Relaxed structures from a DFT study of Si2Cl6 adsorbed on Si(110), with one H on each top Si atom

They can include metastable forms and reference structures, such as a clean host or a free molecule. Learned potentials proposed many of the starting structures, and made any amorphous part.

A slab (Cl6H24Si62), relaxed in r2SCAN+rVV10 with the first 24 atoms held:
92
Lattice="11.531 0 0 0 10.8715 0 0 0 31" pbc="T T F"
H 0 0.874 5
H 3.844 0.874 5
H 7.687 0.874 5
H 1.922 3.203 5
H 5.766 3.203 5
H 9.609 3.203 5
H 0 6.309 5
H 3.844 6.309 5
H 7.687 6.309 5
H 1.922 8.639 5
H 5.766 8.639 5
H 9.609 8.639 5
Si 0 0 6.214
Si 3.844 0 6.214
Si 7.687 0 6.214
Si 1.922 4.077 6.214
Si 5.766 4.077 6.214
Si 9.609 4.077 6.214
Si 0 5.436 6.214
Si 3.844 5.436 6.214
Si 7.687 5.436 6.214
Si 1.922 9.513 6.214
Si 5.766 9.513 6.214
Si 9.609 9.513 6.214
Si 3.844 1.359 8.129
Si 7.686 1.359 8.13
Si 11.529 1.359 8.129
Si 1.92 2.716 8.128
Si 5.765 2.718 8.129
Si 9.607 2.718 8.128
Si 3.843 6.796 8.126
Si 7.686 6.794 8.131
Si 11.529 6.796 8.127
Si 1.921 8.155 8.129
Si 5.766 8.154 8.128
Si 9.607 8.155 8.129
Si 3.844 0.001 10.049
Si 11.527 0 10.049
Si 1.919 4.076 10.045
Si 5.765 4.075 10.05
Si 9.606 4.075 10.048
Si 3.842 5.433 10.04
Si 11.528 5.434 10.044
Si 1.92 9.517 10.047
Si 5.766 9.513 10.046
Si 9.604 9.513 10.049
Si 7.685 0.004 10.054
Si 7.685 5.435 10.052
Si 3.843 1.361 11.968
Si 7.683 1.358 11.982
Si 11.526 1.359 11.969
Si 1.918 2.715 11.964
Si 5.763 2.725 11.976
Si 9.605 2.721 11.972
Si 3.839 6.796 11.953
Si 7.685 6.789 11.979
Si 11.529 6.797 11.959
Si 1.919 8.156 11.964
Si 5.763 8.151 11.963
Si 9.605 8.152 11.968
Si 1.92 4.084 13.87
Si 5.754 4.092 13.892
Si 9.615 4.089 13.885
Si 0.005 5.432 13.868
Si 3.832 5.436 13.863
Si 7.685 5.424 13.9
Si 1.917 9.52 13.878
Si 5.753 9.514 13.874
Si 9.608 9.514 13.882
Si 3.838 10.864 13.877
Si 7.681 10.851 13.892
Si 11.526 10.862 13.88
H 3.842 0.863 15.093
H 7.678 0.852 15.108
H 11.528 0.863 15.094
H 1.922 3.218 15.089
H 5.732 3.206 15.094
H 9.642 3.197 15.083
H 0.026 6.318 15.071
H 3.8 6.338 15.053
H 7.688 6.31 15.107
H 1.919 8.647 15.092
H 5.728 8.624 15.074
H 9.623 8.629 15.087
Cl 7.849 3.667 17.517
Cl 5.197 5.654 17.526
Cl 7.468 8.635 17.523
Cl 10.113 6.634 17.635
Si 6.931 5.202 18.487
Si 8.339 7.091 18.52
Cl 6.509 4.627 20.391
Cl 8.671 7.657 20.445

A slab (Cl6H24Si62), relaxed in r2SCAN+rVV10 with the first 24 atoms held:
92
Lattice="11.531 0 0 0 10.8715 0 0 0 31" pbc="T T F"
H 0 0.874 5
H 3.844 0.874 5
H 7.687 0.874 5
H 1.922 3.203 5
H 5.766 3.203 5
H 9.609 3.203 5
H 0 6.309 5
H 3.844 6.309 5
H 7.687 6.309 5
H 1.922 8.639 5
H 5.766 8.639 5
H 9.609 8.639 5
Si 0 0 6.214
Si 3.844 0 6.214
Si 7.687 0 6.214
Si 1.922 4.077 6.214
Si 5.766 4.077 6.214
Si 9.609 4.077 6.214
Si 0 5.436 6.214
Si 3.844 5.436 6.214
Si 7.687 5.436 6.214
Si 1.922 9.513 6.214
Si 5.766 9.513 6.214
Si 9.609 9.513 6.214
Si 0.001 1.359 8.129
Si 3.844 1.359 8.129
Si 7.688 1.359 8.129
Si 1.922 2.718 8.129
Si 5.766 2.717 8.127
Si 9.61 2.717 8.129
Si 0 6.796 8.127
Si 3.844 6.796 8.128
Si 7.688 6.796 8.127
Si 1.923 8.154 8.129
Si 5.766 8.154 8.129
Si 9.61 8.155 8.129
Si 0.002 0.001 10.05
Si 3.844 0.002 10.05
Si 7.687 0 10.048
Si 1.923 4.076 10.049
Si 5.766 4.077 10.043
Si 9.61 4.076 10.048
Si 0.001 5.435 10.044
Si 3.844 5.435 10.045
Si 7.688 5.435 10.044
Si 1.924 9.513 10.049
Si 5.765 9.513 10.049
Si 9.61 9.515 10.048
Si 0.003 1.36 11.971
Si 3.845 1.363 11.97
Si 7.687 1.359 11.968
Si 1.922 2.724 11.974
Si 5.768 2.722 11.964
Si 9.61 2.716 11.968
Si 0 6.796 11.96
Si 3.845 6.788 11.967
Si 7.689 6.795 11.962
Si 1.925 8.151 11.968
Si 5.765 8.152 11.968
Si 9.61 8.155 11.966
Si 1.92 4.092 13.889
Si 5.773 4.084 13.877
Si 9.61 4.085 13.877
Si 3.849 5.426 13.883
Si 7.692 5.431 13.872
Si 11.527 5.433 13.871
Si 1.923 9.517 13.88
Si 5.766 9.518 13.881
Si 9.61 9.52 13.879
Si 0.002 10.861 13.88
Si 3.845 10.861 13.878
Si 7.687 10.862 13.88
H 0.004 0.862 15.095
H 3.844 0.864 15.092
H 7.686 0.864 15.093
H 1.907 3.213 15.097
H 5.788 3.189 15.072
H 9.611 3.216 15.093
H 3.857 6.32 15.079
H 7.703 6.318 15.075
H 11.505 6.323 15.071
H 1.925 8.643 15.093
H 5.765 8.643 15.095
H 9.609 8.646 15.091
Cl 1.761 6.165 17.44
Cl 5.925 5.481 17.47
Cl 4.007 2.763 17.567
Si 4.631 4.397 18.606
Si 2.778 5.701 19.14
Cl 3.393 7.41 20.055
Cl 5.562 3.812 20.316
Cl 1.566 4.645 20.386

A slab (Cl6H24Si62), relaxed in r2SCAN+rVV10 with the first 24 atoms held:
92
Lattice="11.531 0 0 0 10.8715 0 0 0 31" pbc="T T F"
H 0 0.874 5
H 3.844 0.874 5
H 7.687 0.874 5
H 1.922 3.203 5
H 5.766 3.203 5
H 9.609 3.203 5
H 0 6.309 5
H 3.844 6.309 5
H 7.687 6.309 5
H 1.922 8.639 5
H 5.766 8.639 5
H 9.609 8.639 5
Si 0 0 6.214
Si 3.844 0 6.214
Si 7.687 0 6.214
Si 1.922 4.077 6.214
Si 5.766 4.077 6.214
Si 9.609 4.077 6.214
Si 0 5.436 6.214
Si 3.844 5.436 6.214
Si 7.687 5.436 6.214
Si 1.922 9.513 6.214
Si 5.766 9.513 6.214
Si 9.609 9.513 6.214
Si 0 1.359 8.127
Si 3.844 1.359 8.13
Si 7.688 1.359 8.128
Si 1.922 2.718 8.129
Si 5.766 2.718 8.128
Si 9.61 2.718 8.127
Si 0 6.795 8.13
Si 3.844 6.795 8.128
Si 7.688 6.795 8.129
Si 1.923 8.153 8.128
Si 5.766 8.154 8.129
Si 9.61 8.153 8.13
Si 1.923 4.08 10.046
Si 5.767 4.079 10.045
Si 9.61 4.079 10.043
Si 3.845 5.438 10.047
Si 7.689 5.438 10.049
Si 1.922 9.51 10.049
Si 5.767 9.511 10.049
Si 0.001 10.869 10.044
Si 3.844 10.869 10.049
Si 7.689 10.869 10.046
Si 0 5.438 10.052
Si 9.61 9.509 10.052
Si 0.002 1.359 11.958
Si 3.845 1.358 11.967
Si 7.688 1.359 11.962
Si 1.924 2.718 11.962
Si 5.766 2.718 11.962
Si 9.611 2.717 11.957
Si -0.001 6.792 11.979
Si 3.845 6.797 11.967
Si 7.69 6.792 11.975
Si 1.921 8.152 11.97
Si 5.769 8.154 11.971
Si 9.61 8.157 11.979
Si 0.006 0.001 13.873
Si 7.684 0.003 13.879
Si 1.928 4.08 13.874
Si 5.763 4.081 13.874
Si 9.611 4.07 13.875
Si 0 5.415 13.888
Si 3.845 5.428 13.875
Si 7.691 5.417 13.884
Si 1.923 9.524 13.878
Si 5.768 9.524 13.88
Si 9.611 9.535 13.888
Si 3.845 10.865 13.88
H 0.025 0.894 15.07
H 3.844 0.868 15.093
H 7.669 0.89 15.082
H 1.947 3.197 15.08
H 5.747 3.196 15.079
H 9.61 3.172 15.068
H 3.845 6.298 15.092
H 7.692 6.292 15.097
H 11.529 6.285 15.105
H 1.918 8.653 15.094
H 5.771 8.652 15.095
H 9.611 8.661 15.102
Cl 9.679 0.188 17.515
Cl 0.14 2.86 17.505
Cl 7.624 3.813 17.472
Si 10.336 1.781 18.598
Si 8.526 3.131 19.163
Cl 7.196 2.042 20.248
Cl 11.232 1.118 20.299
Cl 9.191 4.706 20.263

A slab (Cl6H24Si62), relaxed in r2SCAN+rVV10 with the first 24 atoms held:
92
Lattice="11.531 0 0 0 10.8715 0 0 0 31" pbc="T T F"
H 0 0.874 5
H 3.844 0.874 5
H 7.687 0.874 5
H 1.922 3.203 5
H 5.766 3.203 5
H 9.609 3.203 5
H 0 6.309 5
H 3.844 6.309 5
H 7.687 6.309 5
H 1.922 8.639 5
H 5.766 8.639 5
H 9.609 8.639 5
Si 0 0 6.214
Si 3.844 0 6.214
Si 7.687 0 6.214
Si 1.922 4.077 6.214
Si 5.766 4.077 6.214
Si 9.609 4.077 6.214
Si 0 5.436 6.214
Si 3.844 5.436 6.214
Si 7.687 5.436 6.214
Si 1.922 9.513 6.214
Si 5.766 9.513 6.214
Si 9.609 9.513 6.214
Si 0.001 1.359 8.129
Si 3.844 1.359 8.129
Si 7.688 1.36 8.128
Si 1.923 2.718 8.129
Si 5.766 2.717 8.128
Si 9.611 2.718 8.129
Si 0.001 6.794 8.13
Si 3.844 6.795 8.129
Si 7.688 6.796 8.127
Si 1.922 8.155 8.13
Si 5.766 8.154 8.127
Si 9.611 8.154 8.128
Si 7.689 0.002 10.046
Si 5.767 4.076 10.046
Si 0.002 5.435 10.05
Si 3.845 5.435 10.047
Si 7.689 5.434 10.042
Si 5.766 9.516 10.044
Si 9.611 9.515 10.044
Si 0.001 0.003 10.05
Si 3.844 0.002 10.051
Si 1.924 4.075 10.05
Si 9.611 4.075 10.05
Si 1.923 9.514 10.05
Si 0.001 1.36 11.973
Si 3.847 1.358 11.975
Si 7.689 1.357 11.969
Si 1.925 2.719 11.973
Si 5.768 2.72 11.969
Si 9.61 2.721 11.975
Si 0.002 6.796 11.968
Si 3.846 6.794 11.965
Si 7.689 6.796 11.956
Si 1.924 8.154 11.969
Si 5.768 8.154 11.959
Si 9.611 8.155 11.961
Si 1.923 4.09 13.883
Si 5.768 4.092 13.878
Si 9.607 4.094 13.886
Si 0.001 5.433 13.883
Si 3.844 5.434 13.881
Si 7.687 5.44 13.871
Si 1.926 9.518 13.883
Si 5.771 9.512 13.874
Si 9.614 9.514 13.876
Si 0.003 10.86 13.881
Si 3.85 10.857 13.885
Si 7.691 10.857 13.878
H 3.855 0.856 15.101
H 7.689 0.873 15.082
H 11.529 0.86 15.097
H 1.925 3.217 15.097
H 5.774 3.205 15.081
H 9.601 3.224 15.102
H 0.003 6.309 15.095
H 3.84 6.319 15.085
H 7.687 6.338 15.065
H 1.925 8.642 15.096
H 5.771 8.618 15.072
H 9.623 8.624 15.076
Cl 5.854 5.226 17.466
Cl 7.763 9.703 17.454
Cl 9.291 6.768 17.742
Cl 4.354 8.16 17.872
Si 5.793 6.918 18.597
Si 7.887 7.996 18.554
Cl 5.338 6.409 20.512
Cl 8.441 8.477 20.451
